Relaxed surfaces of ZrScCu2As3 (P21/m)

Miller indices refer to the conventional cell with roughly a = 6.8 Å, b = 3.9 Å, c = 9.7 Å, beta = 103.5°. A slab's termination, or an adsorbate's site, needn't be the most stable one. Unless it was free, the lattice is the bulk crystal's, which may come from another functional.

A (001) slab (6 As, 4 Cu, 2 Sc and 2 Zr atoms), relaxed in RPBE:
14
Lattice="3.9856 0 0 0 6.9196 0 0 0 22.7808" pbc="T T F"
Cu 0.996 5.203 7.885
Cu 2.989 1.737 7.963
As 2.989 4.043 8.11
As 0.996 0.587 8.155
Sc 0.996 2.908 9.801
Zr 2.989 6.328 9.751
As 2.989 1.713 11.392
As 0.996 5.207 11.388
Zr 0.996 0.592 13.029
Sc 2.989 4.012 12.979
As 2.989 6.333 14.626
As 0.996 2.876 14.671
Cu 0.996 5.182 14.818
Cu 2.989 1.716 14.896

A (001) slab with OH added as an adsorbate (12 As, 8 Cu, 1 H, 1 O, 4 Sc and 4 Zr atoms), relaxed in RPBE with the first 16 atoms held:
30
Lattice="-7.9712 0 0 -3.9856 -6.9196 0 0 0 22.7808" pbc="T T F"
Cu -6.975 -1.716 6.635
Cu -2.989 -1.716 6.635
Cu -8.968 -5.182 6.713
Cu -4.982 -5.182 6.713
As -10.96 -6.333 6.905
As -6.975 -6.333 6.905
As -8.968 -2.876 6.86
As -4.982 -2.876 6.86
Zr -4.982 -0.592 8.501
Zr -0.996 -0.592 8.501
Sc -6.975 -4.012 8.551
Sc -2.989 -4.012 8.551
As -8.968 -5.207 10.142
As -4.982 -5.207 10.142
As -6.975 -1.713 10.138
As -2.989 -1.713 10.138
Sc -8.967 -2.925 11.739
Sc -4.979 -2.898 11.724
Zr -10.934 -6.307 11.807
Zr -7.004 -6.308 11.809
As -4.981 -0.564 13.329
As -7.024 -4.06 13.364
As -2.938 -4.062 13.365
As -0.996 -0.571 13.373
Cu -4.982 -5.166 13.649
Cu -6.97 -1.746 13.581
Cu -2.992 -1.749 13.574
Cu -8.964 -5.242 14.223
O -8.961 -5.391 16.088
H -9.066 -4.522 16.511

A (001) slab with OH added as an adsorbate (12 As, 8 Cu, 1 H, 1 O, 4 Sc and 4 Zr atoms), relaxed in RPBE with the first 16 atoms held:
30
Lattice="-7.9712 0 0 -3.9856 -6.9196 0 0 0 22.7808" pbc="T T F"
Cu -6.975 -1.716 6.635
Cu -2.989 -1.716 6.635
Cu -8.968 -5.182 6.713
Cu -4.982 -5.182 6.713
As -10.96 -6.333 6.905
As -6.975 -6.333 6.905
As -8.968 -2.876 6.86
As -4.982 -2.876 6.86
Zr -4.982 -0.592 8.501
Zr -0.996 -0.592 8.501
Sc -6.975 -4.012 8.551
Sc -2.989 -4.012 8.551
As -8.968 -5.207 10.142
As -4.982 -5.207 10.142
As -6.975 -1.713 10.138
As -2.989 -1.713 10.138
Zr -10.922 -6.398 11.75
Zr -7.026 -6.287 11.739
Sc -8.875 -2.914 11.694
Sc -5.104 -2.848 11.686
Cu -2.983 -1.774 13.218
As -2.902 -4.083 13.327
Cu -4.95 -5.178 13.408
As -6.962 -4.022 13.42
As -4.986 -0.615 13.406
As -1.005 -0.58 13.417
Cu -6.995 -1.727 13.657
Cu -8.819 -5.297 13.899
O -10.28 -4.451 15.21
H -9.945 -3.601 15.556

A (001) slab (12 As, 8 Cu, 4 Sc and 4 Zr atoms), relaxed in RPBE with the first 16 atoms held:
28
Lattice="-7.9712 0 0 -3.9856 -6.9196 0 0 0 22.7808" pbc="T T F"
Cu -6.975 -1.716 6.635
Cu -2.989 -1.716 6.635
Cu -8.968 -5.182 6.713
Cu -4.982 -5.182 6.713
As -10.96 -6.333 6.905
As -6.975 -6.333 6.905
As -8.968 -2.876 6.86
As -4.982 -2.876 6.86
Zr -4.982 -0.592 8.501
Zr -0.996 -0.592 8.501
Sc -6.975 -4.012 8.551
Sc -2.989 -4.012 8.551
As -8.968 -5.207 10.142
As -4.982 -5.207 10.142
As -6.975 -1.713 10.138
As -2.989 -1.713 10.138
Sc -8.967 -2.91 11.734
Sc -4.983 -2.903 11.72
Zr -10.96 -6.322 11.786
Zr -6.974 -6.322 11.786
As -6.973 -4.04 13.416
As -2.992 -4.035 13.414
As -4.982 -0.577 13.367
As -0.993 -0.585 13.371
Cu -4.981 -5.2 13.646
Cu -6.97 -1.735 13.561
Cu -2.991 -1.731 13.56
Cu -8.97 -5.194 13.669
